Relaxed crystal structures

Sr3CaPt2 (C2/m), relaxed in r2SCAN:
{"group": "C2/m", "cell": {"a": 17.296, "b": 4.597, "c": 11.613, "beta": 115.87}, "sites": [["Sr", "4i", 0.0512, 0, 0.2369], ["Sr", "4i", 0.217, 0, 0.6059], ["Sr", "4i", 0.3372, 0, 0.9885], ["Ca", "4i", 0.4266, 0, 0.3441], ["Pt", "4i", 0.142, 0, 0.8224], ["Pt", "4i", 0.3851, 0, 0.5697]]}

Pt2In3Sn (Pn-3m), relaxed in r2SCAN:
{"group": "Pn-3m", "origin": 1, "cell": {"a": 6.405}, "sites": [["Sn", "2a", 0, 0, 0], ["In", "6d", 0, 0.5, 0.5], ["Pt", "4b", 0.25, 0.25, 0.25]]}

Pt2Tl3Sn (Pn-3m), relaxed in r2SCAN:
{"group": "Pn-3m", "origin": 1, "cell": {"a": 6.599}, "sites": [["Sn", "2a", 0, 0, 0], ["Tl", "6d", 0, 0.5, 0.5], ["Pt", "4b", 0.25, 0.25, 0.25]]}

Pt2SbTe3 (P-3m1), relaxed in r2SCAN:
{"group": "P-3m1", "cell": {"a": 8.122, "c": 5.267}, "sites": [["Pt", "1a", 0, 0, 0], ["Pt", "3e", 0.5, 0, 0], ["Sb", "2d", "1/3", "2/3", 0.2679], ["Te", "6i", 0.8296, 0.1704, 0.2516]]}

Pt2SbTe3 (P-3m1), relaxed in LDA:
{"group": "P-3m1", "cell": {"a": 8.026, "c": 5.06}, "sites": [["Pt", "1a", 0, 0, 0], ["Pt", "3e", 0.5, 0, 0], ["Sb", "2d", "1/3", "2/3", 0.2743], ["Te", "6i", 0.8302, 0.1698, 0.2601]]}

Pt2SbTe3 (C2/m), relaxed in r2SCAN:
{"group": "C2/m", "cell": {"a": 14.046, "b": 8.115, "c": 5.326, "beta": 89.14}, "sites": [["Pt", "4i", 0.2498, 0, 0.0024], ["Pt", "4g", 0, 0.2513, 0], ["Sb", "4i", 0.0779, 0, 0.25], ["Te", "4i", 0.5807, 0, 0.2682], ["Te", "8j", 0.3334, 0.2518, 0.2465]]}

Pt2AsTe3 (C2/m), relaxed in r2SCAN:
{"group": "C2/m", "cell": {"a": 13.84, "b": 7.983, "c": 5.289, "beta": 91.17}, "sites": [["Pt", "4i", 0.2485, 0, 0.0042], ["Pt", "4g", 0, 0.2409, 0], ["As", "4i", 0.085, 0, 0.22], ["Te", "4i", 0.5841, 0, 0.2577], ["Te", "8j", 0.3366, 0.2541, 0.2579]]}

Pt2Ga3Al (Pn-3m), relaxed in r2SCAN:
{"group": "Pn-3m", "origin": 1, "cell": {"a": 5.925}, "sites": [["Al", "2a", 0, 0, 0], ["Ga", "6d", 0, 0.5, 0.5], ["Pt", "4b", 0.25, 0.25, 0.25]]}

Pt2SnTe3 (C2/m), relaxed in r2SCAN:
{"group": "C2/m", "cell": {"a": 14.094, "b": 8.013, "c": 5.424, "beta": 87.24}, "sites": [["Pt", "4i", 0.2493, 0, 0.0065], ["Pt", "4g", 0, 0.2592, 0], ["Sn", "4i", 0.0706, 0, 0.2543], ["Te", "4i", 0.5759, 0, 0.2881], ["Te", "8j", 0.3323, 0.253, 0.2382]]}

Pt2SbTe3 (P-1), relaxed in r2SCAN:
{"group": "P-1", "cell": {"a": 7.041, "b": 8.12, "c": 5.301, "alpha": 89.98, "beta": 89.84, "gamma": 89.79}, "sites": [["Pt", "2i", 0.7474, 0.8741, -0.0002], ["Pt", "2i", 0.7521, 0.3754, 0.0026], ["Sb", "2i", 0.92, 0.1199, 0.2478], ["Te", "2i", 0.9164, 0.6289, 0.2498], ["Te", "2i", 0.4061, 0.874, 0.2519], ["Te", "2i", 0.4242, 0.3756, 0.2618]]}

Pt2SbTe3 (R-3), relaxed in r2SCAN:
{"group": "R-3", "cell": {"a": 9.364, "c": 11.432}, "sites": [["Pt", "3a", 0, 0, 0], ["Pt", "9e", 0.5, 0, 0], ["Sb", "6c", 0, 0, 0.374], ["Te", "18f", 0.9261, 0.3486, 0.2121]]}
